Relaxed structures from a DFT study of these cases:
- a parallel bilayer of MoSe2 in AbA BcB stacking; under a vertical pressure of 0.5 GPa, sites lettered from the bottom, anions in capitals
- a parallel bilayer of MoSe2 midway between AbA BcB and AbA CaC stacking; under a vertical pressure of 0.5 GPa, sites lettered from the bottom, anions in capitals
- a parallel bilayer of MoSe2 in AbA AbA stacking; under a vertical pressure of 0.5 GPa, sites lettered from the bottom, anions in capitals
- a parallel bilayer of MoSe2 sliding from AbA BcB to AbA CaC stacking; under a vertical pressure of 0.5 GPa, sites lettered from the bottom, anions in capitals
- a parallel bilayer of MoSe2 with its upper layer shifted 1/6 of the cell's long diagonal from AbA AbA stacking; under a vertical pressure of 0.5 GPa, sites lettered from the bottom, anions in capitals
- a parallel bilayer of MoSe2 with its upper layer shifted 5/12 of the cell's long diagonal from AbA AbA stacking; under a vertical pressure of 0.5 GPa, sites lettered from the bottom, anions in capitals

They can include metastable forms, forms that only their symmetry keeps from distorting, and reference structures, such as a clean host or a free molecule. Many lattices were held, and may come from another functional.

A free-standing sheet (2 Mo and 4 Se atoms), relaxed in r2SCAN+rVV10 under a vertical pressure of 0.5 GPa:
6
Lattice="2.8598 -1.6511 0 2.8598 1.6511 0 0 0 24" pbc="T T F"
Se 0 0 6.795
Mo 1.907 0 8.453
Se 0 0 10.114
Se 0 0 13.886
Mo 1.907 0 15.547
Se 0 0 17.205

A free-standing sheet (2 Mo and 4 Se atoms), relaxed in r2SCAN+rVV10 with the layers' lateral shift held under a vertical pressure of 0.5 GPa:
6
Lattice="2.8598 -1.6511 0 2.8598 1.6511 0 0 0 24" pbc="T T F"
Se 0.004 0 6.914
Mo 1.907 0 8.573
Se 5.716 0 10.233
Se 0.957 0 13.767
Mo 2.859 0 15.427
Se 0.95 0 17.086

A free-standing sheet (2 Mo and 4 Se atoms), relaxed in r2SCAN+rVV10 under a vertical pressure of 0.5 GPa:
6
Lattice="2.8598 -1.6511 0 2.8598 1.6511 0 0 0 24" pbc="T T F"
Se 0 0 7.086
Mo 1.907 0 8.744
Se 0 0 10.405
Se 1.907 0 13.596
Mo 3.813 0 15.255
Se 1.907 0 16.914

A free-standing sheet (2 Mo and 4 Se atoms), relaxed in r2SCAN+rVV10 with the layers' lateral shift held under a vertical pressure of 0.5 GPa:
6
Lattice="2.8598 -1.6511 0 2.8598 1.6511 0 0 0 24" pbc="T T F"
Se 5.718 0 7.058
Mo 1.906 0 8.716
Se 0.002 0 10.376
Se 2.382 0 13.624
Mo 4.29 0 15.284
Se 2.384 0 16.943

A free-standing sheet (2 Mo and 4 Se atoms), relaxed in r2SCAN+rVV10 with the layers' lateral shift held under a vertical pressure of 0.5 GPa:
6
Lattice="2.8598 -1.6511 0 2.8598 1.6511 0 0 0 24" pbc="T T F"
Se 0 0 7.035
Mo 1.907 0 8.694
Se 0 0 10.354
Se 2.86 0 13.646
Mo 4.767 0 15.306
Se 2.859 0 16.965

A free-standing sheet (1 Mo and 2 Se atoms), relaxed in r2SCAN+rVV10:
3
Lattice="2.8798 -1.6511 0 2.8798 1.6511 0 0 0 18" pbc="T T F"
Se 0.001 0 7.343
Mo 1.918 0 9
Se 0.001 0 10.657

A free-standing sheet (2 Mo and 4 Se atoms), relaxed in rev-vdW-DF2 under a vertical pressure of 0.5 GPa:
6
Lattice="2.8525 -1.6469 0 2.8525 1.6469 0 0 0 24" pbc="T T F"
Se 0 0 6.792
Mo 1.902 0 8.468
Se 0 0 10.147
Se 0 0 13.853
Mo 1.902 0 15.532
Se 0 0 17.208

A free-standing sheet (2 Mo and 4 Se atoms), relaxed in rev-vdW-DF2 with the layers' lateral shift held under a vertical pressure of 0.5 GPa:
6
Lattice="2.8525 -1.6469 0 2.8525 1.6469 0 0 0 24" pbc="T T F"
Se 0.004 0 6.913
Mo 1.902 0 8.59
Se 5.701 0 10.268
Se 0.955 0 13.732
Mo 2.852 0 15.41
Se 0.947 0 17.087

A free-standing sheet (2 Mo and 4 Se atoms), relaxed in rev-vdW-DF2 under a vertical pressure of 0.5 GPa:
6
Lattice="2.8525 -1.6469 0 2.8525 1.6469 0 0 0 24" pbc="T T F"
Se 0 0 7.101
Mo 1.902 0 8.776
Se 0 0 10.456
Se 1.902 0 13.545
Mo 3.803 0 15.223
Se 1.902 0 16.899

A free-standing sheet (2 Mo and 4 Se atoms), relaxed in rev-vdW-DF2 with the layers' lateral shift held under a vertical pressure of 0.5 GPa:
6
Lattice="2.8525 -1.6469 0 2.8525 1.6469 0 0 0 24" pbc="T T F"
Se 5.703 0 7.066
Mo 1.902 0 8.742
Se 0.002 0 10.421
Se 2.376 0 13.579
Mo 4.279 0 15.257
Se 2.378 0 16.934

A free-standing sheet (2 Mo and 4 Se atoms), relaxed in rev-vdW-DF2 with the layers' lateral shift held under a vertical pressure of 0.5 GPa:
6
Lattice="2.8525 -1.6469 0 2.8525 1.6469 0 0 0 24" pbc="T T F"
Se -0.001 0 7.041
Mo 1.902 0 8.718
Se 0 0 10.396
Se 2.853 0 13.604
Mo 4.754 0 15.282
Se 2.852 0 16.959

A free-standing sheet (1 Mo and 2 Se atoms), relaxed in rev-vdW-DF2:
3
Lattice="2.8725 -1.6469 0 2.8725 1.6469 0 0 0 18" pbc="T T F"
Se 0.001 0 7.326
Mo 1.913 0 9
Se 0.001 0 10.674

A free-standing sheet (2 Mo and 4 Se atoms), relaxed in optB86b-vdW under a vertical pressure of 0.5 GPa:
6
Lattice="2.8502 -1.6456 0 2.8502 1.6456 0 0 0 24" pbc="T T F"
Se 0 0 6.788
Mo 1.9 0 8.465
Se 0 0 10.144
Se 0 0 13.856
Mo 1.9 0 15.535
Se 0 0 17.212

A free-standing sheet (2 Mo and 4 Se atoms), relaxed in optB86b-vdW with the layers' lateral shift held under a vertical pressure of 0.5 GPa:
6
Lattice="2.8502 -1.6456 0 2.8502 1.6456 0 0 0 24" pbc="T T F"
Se 0.004 0 6.908
Mo 1.901 0 8.585
Se 5.696 0 10.264
Se 0.954 0 13.736
Mo 2.85 0 15.415
Se 0.947 0 17.092

A free-standing sheet (2 Mo and 4 Se atoms), relaxed in optB86b-vdW under a vertical pressure of 0.5 GPa:
6
Lattice="2.8502 -1.6456 0 2.8502 1.6456 0 0 0 24" pbc="T T F"
Se 0 0 7.094
Mo 1.9 0 8.77
Se 0 0 10.45
Se 1.9 0 13.55
Mo 3.8 0 15.229
Se 1.9 0 16.906

A free-standing sheet (2 Mo and 4 Se atoms), relaxed in optB86b-vdW with the layers' lateral shift held under a vertical pressure of 0.5 GPa:
6
Lattice="2.8502 -1.6456 0 2.8502 1.6456 0 0 0 24" pbc="T T F"
Se 5.698 0 7.06
Mo 1.9 0 8.736
Se 0.002 0 10.416
Se 2.374 0 13.584
Mo 4.276 0 15.263
Se 2.376 0 16.94

A free-standing sheet (2 Mo and 4 Se atoms), relaxed in optB86b-vdW with the layers' lateral shift held under a vertical pressure of 0.5 GPa:
6
Lattice="2.8502 -1.6456 0 2.8502 1.6456 0 0 0 24" pbc="T T F"
Se -0.001 0 7.034
Mo 1.9 0 8.711
Se 0 0 10.39
Se 2.851 0 13.61
Mo 4.75 0 15.289
Se 2.85 0 16.966

A free-standing sheet (1 Mo and 2 Se atoms), relaxed in optB86b-vdW:
3
Lattice="2.8701 -1.6456 0 2.8701 1.6456 0 0 0 18" pbc="T T F"
Se 0.001 0 7.325
Mo 1.912 0 9
Se 0.001 0 10.675

A free-standing sheet (2 Mo and 4 Se atoms), relaxed in LDA under a vertical pressure of 0.5 GPa:
6
Lattice="2.8095 -1.6221 0 2.8095 1.6221 0 0 0 24" pbc="T T F"
Se 0 0 6.828
Mo 1.873 0 8.488
Se 0 0 10.15
Se 0 0 13.85
Mo 1.873 0 15.512
Se 0 0 17.172

A free-standing sheet (2 Mo and 4 Se atoms), relaxed in LDA with the layers' lateral shift held under a vertical pressure of 0.5 GPa:
6
Lattice="2.8095 -1.6221 0 2.8095 1.6221 0 0 0 24" pbc="T T F"
Se 0.003 0 6.967
Mo 1.873 0 8.627
Se 5.615 0 10.29
Se 0.94 0 13.71
Mo 2.809 0 15.373
Se 0.934 0 17.033

A free-standing sheet (2 Mo and 4 Se atoms), relaxed in LDA under a vertical pressure of 0.5 GPa:
6
Lattice="2.8095 -1.6221 0 2.8095 1.6221 0 0 0 24" pbc="T T F"
Se 0 0 7.188
Mo 1.873 0 8.847
Se 0 0 10.511
Se 1.873 0 13.49
Mo 3.746 0 15.152
Se 1.873 0 16.813

A free-standing sheet (2 Mo and 4 Se atoms), relaxed in LDA with the layers' lateral shift held under a vertical pressure of 0.5 GPa:
6
Lattice="2.8095 -1.6221 0 2.8095 1.6221 0 0 0 24" pbc="T T F"
Se 5.617 0 7.148
Mo 1.873 0 8.808
Se 0.002 0 10.471
Se 2.34 0 13.529
Mo 4.215 0 15.191
Se 2.343 0 16.852

A free-standing sheet (2 Mo and 4 Se atoms), relaxed in LDA with the layers' lateral shift held under a vertical pressure of 0.5 GPa:
6
Lattice="2.8095 -1.6221 0 2.8095 1.6221 0 0 0 24" pbc="T T F"
Se 5.618 0 7.117
Mo 1.873 0 8.777
Se 0.001 0 10.439
Se 2.81 0 13.561
Mo 4.683 0 15.223
Se 2.809 0 16.883

A free-standing sheet (1 Mo and 2 Se atoms), relaxed in LDA:
3
Lattice="2.8292 -1.6221 0 2.8292 1.6221 0 0 0 18" pbc="T T F"
Se 0.001 0 7.342
Mo 1.884 0 9
Se 0.001 0 10.658

A free-standing sheet (2 Mo and 4 Se atoms), relaxed in r2SCAN+rVV10 with the layers' lateral shift held under a vertical pressure of 0.5 GPa:
6
Lattice="2.8598 -1.6511 0 2.8598 1.6511 0 0 0 24" pbc="T T F"
Se 2.86 1.647 6.982
Mo 1.907 -0.001 8.641
Se 2.86 -1.646 10.301
Se 2.86 0.408 13.699
Mo 4.766 0.413 15.359
Se 2.86 0.417 17.018
